Relaxed surfaces of Zn6Sn3P8 (P-4m2)

Miller indices refer to the conventional cell with roughly a = 8.1 Å, c = 5.7 Å. A slab's termination, or an adsorbate's site, needn't be the most stable one. Unless it was free, the lattice is the bulk crystal's, which may come from another functional.

A (101) slab (24 P, 9 Sn and 18 Zn atoms), relaxed in r2SCAN with the first 17 atoms held:
51
Lattice="8.0076 0 0 0 9.8009 0 0 0 27.1836" pbc="T T F"
P 0 2.449 11.798
P 4.004 2.358 11.757
Sn 4.004 4.876 11.842
Zn 0 4.888 11.858
P 1.958 5.727 13.047
P 6.05 5.727 13.047
Zn 2.004 8.154 13.012
Zn 6.004 8.154 13.012
P 4.004 8.899 14.058
Sn 0 1.628 14.183
Sn 4.004 1.617 14.167
Zn 0 6.517 14.167
P 0 8.907 14.158
Zn 2.004 4.88 15.322
Zn 6.004 4.88 15.322
P 2.009 2.505 15.426
P 5.999 2.505 15.426
Sn 4.191 1.625 6.821
P 4.985 8.868 7.118
P 7.21 8.94 7.139
Zn 7.892 1.296 7.688
P 1.971 2.321 8.299
P 5.99 2.51 8.485
Zn 2.052 4.656 8.723
Zn 6.02 4.808 8.832
P 3.996 5.73 9.419
Zn 0.045 3.141 9.503
P 0.058 5.671 9.512
Sn 7.948 8.235 9.481
Sn 4.124 8.306 9.457
Zn 2.012 1.609 10.684
P 2.026 9.04 10.714
Zn 6.002 1.615 10.755
P 6.03 9.052 10.891
P 4.003 5.601 16.438
Zn 0.012 8.11 16.442
P 0.002 5.679 16.453
Sn 3.988 8.123 16.458
P 1.878 9.097 17.62
P 6.122 9.09 17.587
Zn 2.185 1.782 17.673
Zn 5.828 1.78 17.669
P 0.004 2.369 18.451
Sn 4.004 4.683 18.851
Sn 8.005 4.808 18.936
Zn 7.979 0.186 19.039
P 4.009 2.227 19.014
Zn 6.052 7.506 19.15
Zn 1.958 7.503 19.171
P 2.027 5.579 20.262
P 5.979 5.592 20.26

A (210) slab (24 P, 9 Sn and 18 Zn atoms), relaxed in r2SCAN with the first 21 atoms held:
51
Lattice="5.6512 0 0 0 17.9055 0 0 0 25.0202" pbc="T T F"
P 4.281 1.83 10.701
Zn 0 6.269 10.721
P 4.367 10.737 10.723
Zn 0 15.22 10.718
Sn 2.806 0 11.616
P 1.37 4.457 11.576
Sn 2.826 8.953 11.616
P 1.37 13.449 11.655
Zn 0 2.685 12.513
P 4.367 7.168 12.508
Zn 0 11.636 12.51
P 4.281 16.076 12.531
P 1.284 0.898 13.412
Sn 2.845 5.372 13.406
P 1.284 9.845 13.4
Zn 0 14.324 13.406
Zn 2.826 14.324 13.406
P 4.367 3.575 14.305
Zn 0 8.058 14.299
P 4.281 12.573 14.282
Zn 0 17.012 14.302
P 2.277 2.417 7.677
P 1.566 11.54 7.838
Sn 2.938 16.693 7.829
Zn 0.043 13.136 8.071
Sn 3.844 7.559 8.388
Zn 0.657 1.085 8.63
P 3.979 1.245 8.586
Zn 0.896 3.977 8.832
P 4.53 5.151 8.912
P 4.21 14.542 8.96
Zn 0.455 10.012 9.222
P 1.513 7.932 9.716
Sn 2.828 12.557 9.762
P 1.291 17.03 9.792
Zn 3.122 3.797 10.188
Sn 2.709 1.887 15.232
P 1.277 6.223 15.171
Sn 2.796 10.692 15.247
P 1.29 15.073 15.318
Zn 0.335 12.944 15.857
P 4.146 17.805 16.039
Zn 5.641 4.461 16.21
P 4.952 9.527 16.165
Sn 3.504 15.375 16.596
Zn 2.77 5.876 16.82
Zn 0.036 1.218 16.988
P 0.829 10.935 16.957
P 1.519 2.832 17.215
Zn 4.835 7.614 17.393
P 4.548 5.542 18.1

A (110) slab (16 P, 6 Sn and 12 Zn atoms), relaxed in r2SCAN with the first 12 atoms held:
34
Lattice="5.6512 0 0 0 11.3244 0 0 0 25.6092" pbc="T T F"
P 1.37 1.384 11.358
P 4.367 4.252 11.384
P 1.284 7.073 11.384
P 4.281 9.94 11.358
Zn 0 0 12.807
Sn 2.845 2.831 12.805
Zn 0 5.662 12.802
Sn 2.806 8.493 12.805
P 4.367 1.411 14.225
P 1.284 9.914 14.225
P 1.37 4.278 14.251
P 4.281 7.047 14.251
Sn 1.797 2.244 7.399
P 4.932 5.529 7.893
Zn 0.134 7.618 7.86
Zn 5.129 11.051 8.039
P 1.154 9.575 8.146
P 4.028 1.612 8.582
P 1.041 4.446 8.651
Sn 2.968 5.685 9.879
Zn 5.608 2.766 10.085
Zn 0.341 8.891 10.245
Zn 3.063 0.245 10.278
Zn 2.588 5.907 15.332
Zn 5.31 3.229 15.364
Zn 0.043 8.428 15.524
Sn 2.683 0.023 15.73
P 1.623 7.274 17.027
P 4.61 10.108 16.958
P 4.497 3.913 17.463
Zn 0.522 5.389 17.571
Zn 5.517 1.956 17.75
P 0.719 11.191 17.716
Sn 3.854 7.907 18.211

A (100) slab (16 P, 6 Sn and 12 Zn atoms), relaxed in r2SCAN with the first 17 atoms held:
34
Lattice="5.6512 0 0 0 8.0076 0 0 0 28.3373" pbc="T T F"
Sn 2.845 0 11.144
P 4.367 2.009 11.144
Sn 2.826 4.004 11.144
P 4.367 5.999 11.144
Zn 0 2.004 13.144
P 1.284 4.004 13.139
Zn 0 6.004 13.144
P 1.37 0 13.19
Zn 0 0 15.148
Zn 2.826 0 15.148
P 4.281 1.958 15.148
Sn 2.806 4.004 15.148
P 4.281 6.05 15.148
P 1.37 0 17.105
Zn 0 2.004 17.151
P 1.284 4.004 17.156
Zn 0 6.004 17.151
Zn 5.135 0 6.267
Sn 2.799 4.004 6.799
P 4.323 1.898 7.204
P 4.323 6.11 7.204
Zn 3.034 0 7.825
P 1.409 4.004 9.047
P 1.25 0 9.203
Zn 0.059 2.055 9.16
Zn 0.059 5.952 9.16
P 4.297 2.002 19.108
P 4.297 6.005 19.108
Sn 2.761 0 19.289
Sn 2.755 4.004 19.258
Zn 0.332 1.997 20.727
Zn 0.332 6.011 20.727
P 1.324 0 21.29
P 1.315 4.004 21.269
